Relaxed surfaces of BeMgAg7Al7Te16 (P2)

Miller indices refer to the conventional cell with roughly a = 8.9 Å, b = 11.9 Å, c = 8.9 Å, beta = 90.1°. A slab's termination, or an adsorbate's site, needn't be the most stable one. Unless it was free, the lattice is the bulk crystal's, which may come from another functional.

A (100) slab (14 Ag, 14 Al, 2 Be, 2 Mg and 32 Te atoms), relaxed in r2SCAN with the first 32 atoms held:
64
Lattice="8.9567 0 0 0 12.1804 0 0 0 30.2278" pbc="T T F"
Te 2.348 4.585 11.689
Te 6.834 10.629 11.712
Ag 4.509 0 11.789
Ag 0.031 6.072 11.789
Al 4.509 6.125 11.789
Al 0.031 12.103 11.789
Te 6.67 4.585 11.888
Te 2.184 10.629 11.865
Te 4.602 1.591 14.031
Ag 2.218 3.003 13.996
Al 6.717 3.041 14.03
Te 4.363 7.68 13.951
Al 2.144 9.14 14.033
Te 8.874 1.393 14.067
Te 0.065 7.567 14.106
Ag 6.733 9.166 14.1
Te 2.116 10.763 16.122
Mg 4.519 0.039 16.25
Te 6.849 4.555 16.177
Al 0.041 6.058 16.25
Ag 4.519 6.092 16.25
Be 0.041 12.099 16.25
Te 2.189 4.555 16.322
Te 6.923 10.763 16.377
Te 0.165 1.393 18.432
Te 0.017 7.567 18.393
Ag 2.305 9.166 18.399
Te 4.436 1.591 18.468
Al 2.321 3.041 18.469
Ag 6.82 3.003 18.503
Te 4.675 7.68 18.548
Al 6.895 9.14 18.466
Te 6.835 4.527 6.695
Te 1.99 10.848 6.967
Te 2.095 4.379 7.362
Te 6.959 10.677 7.456
Ag 4.618 5.525 7.934
Mg 4.371 11.739 7.949
Al 8.764 5.481 7.983
Be 0.14 11.769 8.062
Ag 6.83 3.517 9.251
Ag 2.334 9.417 9.289
Te 0.066 7.593 9.461
Al 6.869 9.1 9.544
Te 0.117 1.484 9.65
Te 4.606 1.712 9.554
Al 2.383 3.007 9.559
Te 4.606 7.698 9.636
Te 2.332 4.654 20.551
Te 6.822 10.695 20.581
Al 4.58 6.052 20.654
Al 0.107 12.05 20.651
Te 6.834 4.66 20.787
Te 2.369 10.698 20.79
Ag 4.646 0.509 21.03
Ag 0.172 6.536 21.051
Al 6.607 2.503 22.222
Ag 2.547 2.531 22.28
Al 2.115 8.57 22.267
Ag 6.911 8.575 22.327
Te 8.93 1.413 22.739
Te 4.391 7.425 22.866
Te 4.719 1.539 23.575
Te 0.18 7.636 23.57

A (100) slab (14 Ag, 14 Al, 2 Be, 2 Mg and 32 Te atoms), relaxed in r2SCAN with the first 32 atoms held:
64
Lattice="8.9567 0 0 0 12.1804 0 0 0 30.181" pbc="T T F"
Te 8.953 7.567 11.642
Ag 2.285 9.166 11.648
Te 0.144 1.393 11.68
Te 4.416 1.591 11.717
Al 2.301 3.041 11.717
Al 6.874 9.14 11.715
Ag 6.8 3.003 11.752
Te 4.655 7.68 11.796
Te 2.348 4.585 13.859
Te 6.834 10.629 13.883
Ag 4.509 0 13.959
Ag 0.031 6.072 13.959
Al 4.509 6.125 13.959
Te 2.184 10.629 14.036
Al 0.031 12.103 13.959
Te 6.67 4.585 14.059
Te 4.363 7.68 16.122
Te 8.874 1.393 16.238
Te 4.602 1.591 16.201
Ag 2.218 3.003 16.166
Al 6.717 3.041 16.201
Al 2.144 9.14 16.203
Te 0.065 7.567 16.276
Ag 6.733 9.166 16.27
Te 6.849 4.555 18.348
Te 2.116 10.763 18.293
Mg 4.519 0.039 18.42
Al 0.041 6.058 18.42
Ag 4.519 6.092 18.42
Be 0.041 12.099 18.42
Te 2.189 4.555 18.493
Te 6.923 10.763 18.548
Te 4.337 7.8 6.746
Te 4.751 1.545 6.98
Te 0.1 7.394 7.257
Te 8.942 1.226 7.521
Ag 2.382 2.543 7.913
Al 2.279 8.64 7.92
Ag 6.644 8.675 7.901
Al 6.831 2.585 8.01
Ag 4.334 6.574 9.202
Mg 4.511 0.128 9.365
Te 2.137 10.771 9.392
Te 6.65 4.71 9.457
Al 8.927 6.04 9.489
Te 2.207 4.668 9.639
Be 0.018 12.092 9.559
Te 6.89 10.771 9.666
Te 0.081 1.415 20.463
Te 0.031 7.608 20.536
Te 4.52 1.666 20.615
Al 2.296 2.977 20.617
Al 6.843 9.105 20.631
Te 4.514 7.785 20.682
Ag 2.14 9.593 20.891
Ag 6.676 3.486 20.967
Al 0.307 11.529 22.113
Al 4.6 5.617 22.165
Ag 8.743 5.501 22.253
Ag 4.494 11.695 22.286
Te 2.328 4.452 22.782
Te 6.987 10.486 22.839
Te 2.253 10.664 23.436
Te 6.512 4.631 23.48

A (001) slab (14 Ag, 14 Al, 2 Be, 2 Mg and 32 Te atoms), relaxed in r2SCAN with the first 32 atoms held:
64
Lattice="8.9221 0 0 0 12.1804 0 0 0 30.3029" pbc="T T F"
Te 8.82 1.417 11.592
Al 6.731 3.04 11.625
Te 4.563 1.552 11.67
Te 0.098 7.625 11.665
Ag 6.694 9.178 11.7
Ag 2.176 3.014 11.777
Te 4.387 7.596 11.834
Al 2.245 9.139 11.792
Te 6.654 4.5 13.845
Te 2.249 10.59 13.908
Ag 4.492 0 13.996
Ag 0.031 6.089 13.996
Al 4.492 6.055 13.996
Mg 0.031 12.141 13.996
Te 2.329 4.5 14.146
Te 6.734 10.59 14.083
Ag 6.808 3.014 16.215
Te 4.597 7.596 16.157
Al 6.739 9.139 16.199
Te 4.42 1.552 16.321
Te 8.886 7.625 16.326
Ag 2.29 9.178 16.291
Te 0.164 1.417 16.399
Al 2.253 3.04 16.366
Te 2.185 4.614 18.445
Te 6.781 10.787 18.355
Be 0.041 0.081 18.474
Al 4.502 0.077 18.474
Te 6.819 4.614 18.503
Al 0.041 6.123 18.474
Ag 4.502 6.109 18.474
Te 2.223 10.787 18.593
Te 4.592 7.824 6.686
Te 4.32 1.405 7.283
Te 8.819 7.502 7.31
Te 0.14 1.189 7.399
Ag 6.755 2.553 7.945
Ag 2.334 8.749 7.872
Al 6.585 8.648 7.976
Al 2.157 2.571 8.141
Ag 4.677 6.697 9.194
Te 2.367 4.757 9.445
Te 6.766 10.813 9.441
Al 4.473 0.068 9.533
Al 0.085 6.106 9.528
Be 0.06 0.074 9.55
Te 6.77 4.721 9.584
Te 2.197 10.8 9.688
Te 8.921 1.419 20.519
Te 0.04 7.732 20.538
Te 4.544 1.566 20.59
Al 6.78 2.971 20.571
Te 4.506 7.72 20.716
Al 2.261 9.144 20.817
Ag 2.2 3.259 20.952
Ag 6.741 9.596 21.081
Ag 0.231 5.565 22.21
Al 4.375 5.569 22.179
Ag 4.773 11.596 22.306
Mg 8.784 11.565 22.487
Te 6.65 4.391 22.756
Te 2.305 10.454 22.984
Te 2.433 4.525 23.392
Te 6.743 10.411 23.686

A (111) slab (14 Ag, 14 Al, 2 Be, 2 Mg and 32 Te atoms), relaxed in r2SCAN with the first 24 atoms held:
64
Lattice="12.6277 0 0 -6.2894 13.7262 0 0 0 24.9973" pbc="T T F"
Te -1.558 11.432 10.53
Te 1.435 4.559 10.74
Te 7.758 4.572 10.779
Te 4.614 11.453 10.781
Al -0.025 2.456 11.448
Mg -3.169 9.315 11.446
Al 6.289 2.515 11.479
Al 3.145 9.418 11.5
Te 1.607 0.418 11.998
Te 7.821 0.485 12.114
Te -1.543 7.241 12.072
Te 4.835 7.407 12.182
Ag 3.156 5.252 12.837
Ag -0.083 12.044 12.816
Ag 9.423 5.201 12.938
Ag 6.373 12.005 12.892
Te 4.82 3.126 13.564
Te 11.144 3.086 13.576
Te 1.675 10 13.578
Te 7.848 9.783 13.704
Ag 3.12 1.027 14.271
Ag 9.434 1.044 14.28
Ag -0.025 7.891 14.272
Be 6.289 7.963 14.309
Te -0.937 5.94 7.604
Te 5.315 6.025 7.647
Te -4.062 12.853 7.582
Te 1.857 12.406 7.983
Ag 0.136 0.52 8.288
Ag 6.408 0.605 8.276
Ag -3.015 7.392 8.268
Ag 3.32 7.592 8.258
Ag 3.431 4.633 8.941
Ag 9.835 4.522 9.006
Ag 6.709 11.403 8.98
Be 0.439 11.038 9.32
Te 7.691 8.788 9.382
Te 10.84 1.85 9.481
Te 4.599 2.045 9.489
Te 1.38 8.779 9.597
Al -3.116 13.565 9.887
Al -0.186 6.525 10.006
Al 6.271 6.675 9.993
Al 3.041 13.465 10.113
Te 7.581 5.86 14.935
Te 1.488 5.71 15.044
Te -1.746 12.482 14.973
Te 4.731 12.644 15.039
Al 3.29 10.482 15.638
Al -0.016 3.68 15.686
Al 6.188 3.56 15.811
Al -3.288 10.412 15.803
Al -2.811 6.254 16.199
Te 4.94 8.544 16.239
Al 0.458 12.968 16.248
Al -5.799 13.134 16.443
Te 7.808 1.572 16.486
Te 1.551 1.733 16.547
Te -1.651 8.506 16.539
Mg 3.669 6.111 16.587
Te -1.838 4.283 17.448
Te 1.64 11.119 17.539
Te -4.647 11.331 17.796
Te 4.892 4.136 17.885

A (11-1) slab (14 Ag, 14 Al, 2 Be, 2 Mg and 32 Te atoms), relaxed in r2SCAN with the first 24 atoms held:
64
Lattice="12.6567 0 0 6.3039 13.7195 0 0 0 25.0304" pbc="T T F"
Ag 6.328 0 10.775
Be 12.657 0.072 10.812
Ag 9.48 6.858 10.774
Ag 15.809 6.876 10.783
Te 7.75 4.749 11.392
Te 10.986 11.606 11.396
Te 17.334 11.811 11.43
Te 14.151 4.804 11.533
Ag 9.535 2.709 12.098
Ag 3.122 2.643 12.225
Ag 6.26 9.612 12.175
Ag 12.701 9.59 12.216
Te 1.382 0.543 12.805
Te 7.923 0.598 12.992
Te 4.725 7.412 12.98
Te 11.082 7.443 12.985
Al 6.328 5.376 13.561
Al 12.657 5.436 13.592
Mg 9.48 12.232 13.559
Al 15.809 12.335 13.613
Te 4.907 3.242 14.299
Te 11.163 3.388 14.263
Te 7.975 10.103 14.294
Te 14.283 10.249 14.442
Te 7.928 3.808 7.3
Te 14.243 3.569 7.435
Te 10.854 10.274 7.371
Te 17.385 10.492 7.409
Mg 9.003 1.691 8.538
Te 4.665 6.277 8.485
Te 14.097 13.003 8.465
Te 11.135 6.176 8.58
Al 5.793 8.565 8.649
Al 2.667 1.752 8.802
Al 12.128 8.556 8.757
Te 7.749 13.148 8.867
Al 6.327 4.349 9.162
Al 15.746 11.237 9.276
Al 12.697 4.201 9.419
Al 9.444 11.103 9.382
Te 4.849 2.225 10.021
Te 7.909 9.008 10.036
Te 14.324 9.074 10.034
Te 11.301 2.003 10.076
Al 12.624 1.269 14.918
Al 9.536 8.152 14.971
Al 6.571 1.321 15.145
Al 15.86 8.045 15.101
Te 14.397 5.861 15.545
Te 8.044 6.011 15.564
Te 17.491 12.817 15.557
Te 11.375 12.862 15.573
Be 12.269 10.656 15.722
Ag 2.809 3.196 15.998
Ag 5.889 10.139 16.016
Ag 9.168 3.44 16.099
Ag 2.967 0.242 16.717
Ag 9.373 0.551 16.791
Ag 6.096 7.304 16.767
Ag 12.626 7.338 16.769
Te 10.857 9.232 17.025
Te 0.928 1.771 17.289
Te 4.029 8.763 17.448
Te 7.341 2.029 17.515
